Relaxed structures from a DFT study of the Al adatom on Al-terminated CsCl-type NiAl(111)

They can include metastable forms and reference structures, such as a clean host or a free molecule. Learned potentials proposed many of the starting structures, and made any amorphous part.

The clean face (6 Al and 5 Ni atoms), relaxed in r2SCAN with the first 5 atoms held:
11
Lattice="4.05 0 0 2.025 3.5074 0 0 0 23" pbc="T T F"
Al 0 0 6.5
Ni 2.025 1.169 7.327
Al 4.05 2.338 8.153
Ni 0 0 8.98
Al 2.025 1.169 9.807
Ni 4.05 2.338 10.654
Al 0 0 11.458
Ni 2.025 1.169 12.289
Al 4.05 2.338 13.202
Ni 0 0 13.873
Al 2.025 1.169 14.715

A slab (54 Al and 45 Ni atoms), relaxed in r2SCAN with the first 45 atoms held:
99
Lattice="12.1499 0 0 6.075 10.5221 0 0 0 23" pbc="T T F"
Al 0 0 6.5
Al 4.05 0 6.5
Al 8.1 0 6.5
Al 2.025 3.507 6.5
Al 6.075 3.507 6.5
Al 10.125 3.507 6.5
Al 4.05 7.015 6.5
Al 8.1 7.015 6.5
Al 12.15 7.015 6.5
Ni 2.025 1.169 7.327
Ni 6.075 1.169 7.327
Ni 10.125 1.169 7.327
Ni 4.05 4.676 7.327
Ni 8.1 4.676 7.327
Ni 12.15 4.676 7.327
Ni 6.075 8.184 7.327
Ni 10.125 8.184 7.327
Ni 14.175 8.184 7.327
Al 4.05 2.338 8.153
Al 8.1 2.338 8.153
Al 12.15 2.338 8.153
Al 6.075 5.846 8.153
Al 10.125 5.846 8.153
Al 14.175 5.846 8.153
Al 8.1 9.353 8.153
Al 12.15 9.353 8.153
Al 16.2 9.353 8.153
Ni 0 0 8.98
Ni 4.05 0 8.98
Ni 8.1 0 8.98
Ni 2.025 3.507 8.98
Ni 6.075 3.507 8.98
Ni 10.125 3.507 8.98
Ni 4.05 7.015 8.98
Ni 8.1 7.015 8.98
Ni 12.15 7.015 8.98
Al 2.025 1.169 9.807
Al 6.075 1.169 9.807
Al 10.125 1.169 9.807
Al 4.05 4.676 9.807
Al 8.1 4.676 9.807
Al 12.15 4.676 9.807
Al 6.075 8.184 9.807
Al 10.125 8.184 9.807
Al 14.175 8.184 9.807
Ni 4.05 2.338 10.655
Ni 8.1 2.338 10.655
Ni 12.15 2.338 10.655
Ni 6.075 5.846 10.655
Ni 10.125 5.846 10.655
Ni 14.175 5.846 10.655
Ni 8.1 9.353 10.655
Ni 12.15 9.353 10.655
Ni 16.2 9.353 10.655
Al 0 0 11.463
Al 4.05 0 11.463
Al 8.1 0 11.463
Al 2.025 3.507 11.463
Al 6.075 3.507 11.463
Al 10.125 3.507 11.463
Al 4.05 7.015 11.463
Al 8.1 7.015 11.463
Al 12.15 7.015 11.463
Ni 2.025 1.169 12.298
Ni 6.075 1.169 12.298
Ni 10.125 1.169 12.298
Ni 4.05 4.676 12.298
Ni 8.1 4.676 12.298
Ni 12.15 4.676 12.298
Ni 6.075 8.184 12.298
Ni 10.125 8.184 12.298
Ni 14.175 8.184 12.298
Al 4.05 2.338 13.197
Al 8.1 2.338 13.197
Al 12.15 2.338 13.197
Al 6.075 5.846 13.197
Al 10.125 5.846 13.197
Al 14.175 5.846 13.197
Al 8.1 9.353 13.197
Al 12.15 9.353 13.197
Al 16.2 9.353 13.197
Ni 0 0 13.876
Ni 4.05 0 13.876
Ni 8.1 0 13.876
Ni 2.025 3.507 13.876
Ni 6.075 3.507 13.876
Ni 10.125 3.507 13.876
Ni 4.05 7.015 13.876
Ni 8.1 7.015 13.876
Ni 12.15 7.015 13.876
Al 2.025 1.169 14.726
Al 6.075 1.169 14.726
Al 10.125 1.169 14.726
Al 4.05 4.676 14.726
Al 8.1 4.676 14.726
Al 12.15 4.676 14.726
Al 6.075 8.184 14.726
Al 10.125 8.184 14.726
Al 14.175 8.184 14.726

A slab (55 Al and 45 Ni atoms), relaxed in r2SCAN with the first 45 atoms held:
100
Lattice="12.1499 0 0 6.075 10.5221 0 0 0 23" pbc="T T F"
Al 0 0 6.5
Al 4.05 0 6.5
Al 8.1 0 6.5
Al 2.025 3.507 6.5
Al 6.075 3.507 6.5
Al 10.125 3.507 6.5
Al 4.05 7.015 6.5
Al 8.1 7.015 6.5
Al 12.15 7.015 6.5
Ni 2.025 1.169 7.327
Ni 6.075 1.169 7.327
Ni 10.125 1.169 7.327
Ni 4.05 4.676 7.327
Ni 8.1 4.676 7.327
Ni 12.15 4.676 7.327
Ni 6.075 8.184 7.327
Ni 10.125 8.184 7.327
Ni 14.175 8.184 7.327
Al 4.05 2.338 8.153
Al 8.1 2.338 8.153
Al 12.15 2.338 8.153
Al 6.075 5.846 8.153
Al 10.125 5.846 8.153
Al 14.175 5.846 8.153
Al 8.1 9.353 8.153
Al 12.15 9.353 8.153
Al 16.2 9.353 8.153
Ni 0 0 8.98
Ni 4.05 0 8.98
Ni 8.1 0 8.98
Ni 2.025 3.507 8.98
Ni 6.075 3.507 8.98
Ni 10.125 3.507 8.98
Ni 4.05 7.015 8.98
Ni 8.1 7.015 8.98
Ni 12.15 7.015 8.98
Al 2.025 1.169 9.807
Al 6.075 1.169 9.807
Al 10.125 1.169 9.807
Al 4.05 4.676 9.807
Al 8.1 4.676 9.807
Al 12.15 4.676 9.807
Al 6.075 8.184 9.807
Al 10.125 8.184 9.807
Al 14.175 8.184 9.807
Ni 4.05 2.338 10.573
Ni 10.125 5.846 10.604
Ni 16.2 9.353 10.635
Ni 8.098 2.345 10.665
Ni 12.151 2.345 10.665
Ni 6.08 5.841 10.665
Ni 14.169 5.841 10.665
Ni 8.107 9.351 10.665
Ni 12.143 9.351 10.665
Al -0.001 -0.001 11.456
Al 8.101 -0.001 11.456
Al 6.077 3.508 11.489
Al 10.125 3.509 11.462
Al 14.173 3.508 11.489
Al 4.05 7.016 11.456
Al 8.101 7.014 11.462
Al 12.149 7.014 11.462
Al 10.125 10.52 11.489
Ni 2 1.155 12.341
Ni 6.1 1.155 12.341
Ni 10.125 1.171 12.301
Ni 4.05 4.705 12.341
Ni 8.116 4.686 12.278
Ni 12.134 4.686 12.279
Ni 6.077 8.183 12.301
Ni 10.125 8.165 12.278
Ni 14.173 8.183 12.301
Al 4.05 2.338 12.943
Al 8.087 2.356 13.202
Al 12.163 2.356 13.202
Al 6.084 5.825 13.201
Al 10.125 5.846 13.179
Al 14.166 5.825 13.201
Al 8.122 9.355 13.201
Al 12.127 9.355 13.201
Al 16.2 9.353 13.169
Ni 10.125 3.506 13.875
Ni 8.099 7.015 13.875
Ni 12.151 7.015 13.875
Ni 16.2 7.043 13.867
Ni 14.199 10.508 13.867
Ni 18.2 10.508 13.867
Ni 4.05 0.119 13.993
Ni 2.127 3.448 13.993
Ni 5.972 3.448 13.993
Al 10.125 1.167 14.717
Al 8.108 4.681 14.702
Al 12.142 4.681 14.703
Al 6.074 8.185 14.717
Al 10.125 8.175 14.702
Al 14.176 8.185 14.717
Al 1.873 1.081 14.798
Al 6.228 1.081 14.797
Al 4.05 4.852 14.798
Al 4.05 2.338 15.537
